Relaxed structures: AuRhGeS4

In AuRhGeS4, a fraction x of the S atoms was replaced by Se. Every composition used one cell of 14 atoms with 8 of these sites, and the atoms and the lattice relaxed.

AuRhGeSeS3 (C2/m), relaxed in PBEsol (GPAW):
{"group": "C2/m", "cell": {"a": 12.366, "b": 7.26, "c": 7.279, "beta": 125.63}, "sites": [["Au", "4i", 0.0981, 0.5, 0.882], ["Ge", "4f", 0.25, 0.25, 0.5], ["Rh", "2a", 0, 0, 0], ["Rh", "2c", 0, 0, 0.5], ["S", "4i", 0.2356, 0, 0.7111], ["S", "8j", 0.013, 0.2094, 0.2603], ["Se", "4i", 0.2458, 0, 0.2508]]}

AuRhGeSeS3 (C2/m), relaxed in r2SCAN (VASP):
{"group": "C2/m", "cell": {"a": 12.444, "b": 7.303, "c": 7.286, "beta": 125.56}, "sites": [["Au", "4i", 0.0931, 0.5, 0.8789], ["Ge", "4f", 0.25, 0.25, 0.5], ["Rh", "2a", 0, 0, 0], ["Rh", "2c", 0, 0, 0.5], ["S", "4i", 0.2359, 0, 0.7123], ["S", "8j", 0.0141, 0.2109, 0.2614], ["Se", "4i", 0.2455, 0, 0.251]]}

Au2Rh2Ge2Se5S3 (Cm), relaxed in PBEsol (GPAW):
{"group": "Cm", "cell": {"a": 12.561, "b": 7.384, "c": 7.423, "beta": 125.34}, "sites": [["Au", "2a", 0.1744, 0, 0.4346], ["Au", "2a", 0.3469, 0.5, 0.5665], ["Ge", "2a", 0.4948, 0, 0.4941], ["Ge", "2a", 0.4978, 0, 0.0053], ["Rh", "4b", 0.2479, 0.2483, 0.0009], ["S", "2a", 0.2307, 0.5, 0.1812], ["S", "2a", 0.2619, 0, 0.223], ["S", "2a", 0.2645, 0, 0.8162], ["Se", "2a", 0.2394, 0.5, 0.7725], ["Se", "4b", 0.0057, 0.2637, 0.7585], ["Se", "4b", 0.4913, 0.2426, 0.2439]]}

Au2Rh2Ge2Se5S3 (Cm), relaxed in r2SCAN (VASP):
{"group": "Cm", "cell": {"a": 12.671, "b": 7.38, "c": 7.469, "beta": 125.14}, "sites": [["Au", "2a", 0.1875, 0, 0.4479], ["Au", "2a", 0.3444, 0.5, 0.5608], ["Ge", "2a", 0.4944, 0, 0.4923], ["Ge", "2a", 0.4968, 0, 0.0059], ["Rh", "4b", 0.2468, 0.2489, 0], ["S", "2a", 0.2282, 0.5, 0.1813], ["S", "2a", 0.2626, 0, 0.225], ["S", "2a", 0.2651, 0, 0.8164], ["Se", "2a", 0.2376, 0.5, 0.7689], ["Se", "4b", 0.0056, 0.2632, 0.7588], ["Se", "4b", 0.4894, 0.2441, 0.242]]}

Au2Rh2Ge2Se7S (Cm), relaxed in PBEsol (GPAW):
{"group": "Cm", "cell": {"a": 12.712, "b": 7.548, "c": 7.494, "beta": 125.4}, "sites": [["Au", "2a", 0.1462, 0, 0.425], ["Au", "2a", 0.3655, 0.5, 0.6046], ["Ge", "2a", 0.4948, 0, 0.9942], ["Ge", "2a", 0.4985, 0, 0.4932], ["Rh", "4b", 0.2493, 0.2477, 0.9965], ["S", "2a", 0.2632, 0, 0.8113], ["Se", "2a", 0.2382, 0.5, 0.1954], ["Se", "2a", 0.2414, 0.5, 0.7729], ["Se", "2a", 0.2555, 0, 0.2233], ["Se", "4b", 0.0106, 0.2683, 0.7577], ["Se", "4b", 0.4884, 0.2354, 0.2359]]}

Au2Rh2Ge2Se7S (Cm), relaxed in r2SCAN (VASP):
{"group": "Cm", "cell": {"a": 12.793, "b": 7.552, "c": 7.552, "beta": 125.38}, "sites": [["Au", "2a", 0.1523, 0, 0.4321], ["Au", "2a", 0.3629, 0.5, 0.6006], ["Ge", "2a", 0.4948, 0, 0.9953], ["Ge", "2a", 0.4981, 0, 0.493], ["Rh", "4b", 0.2489, 0.2481, 0.996], ["S", "2a", 0.2643, 0, 0.8109], ["Se", "2a", 0.2371, 0.5, 0.1954], ["Se", "2a", 0.2402, 0.5, 0.7698], ["Se", "2a", 0.2561, 0, 0.2244], ["Se", "4b", 0.01, 0.268, 0.7575], ["Se", "4b", 0.4882, 0.2359, 0.2357]]}

AuRhGeSe4 (Imma), relaxed in PBEsol (GPAW):
{"group": "Imma", "cell": {"a": 7.521, "b": 7.619, "c": 10.446}, "sites": [["Au", "4e", 0, 0.25, 0.6192], ["Ge", "4c", 0.25, 0.25, 0.25], ["Rh", "4a", 0, 0, 0], ["Se", "8h", 0, 0.0185, 0.2366], ["Se", "8i", 0.2138, 0.25, 0.0082]]}

AuRhGeSe4 (Imma), relaxed in r2SCAN (VASP):
{"group": "Imma", "cell": {"a": 7.582, "b": 7.628, "c": 10.503}, "sites": [["Au", "4e", 0, 0.25, 0.6162], ["Ge", "4c", 0.25, 0.25, 0.25], ["Rh", "4a", 0, 0, 0], ["Se", "8h", 0, 0.0184, 0.2371], ["Se", "8i", 0.2149, 0.25, 0.009]]}
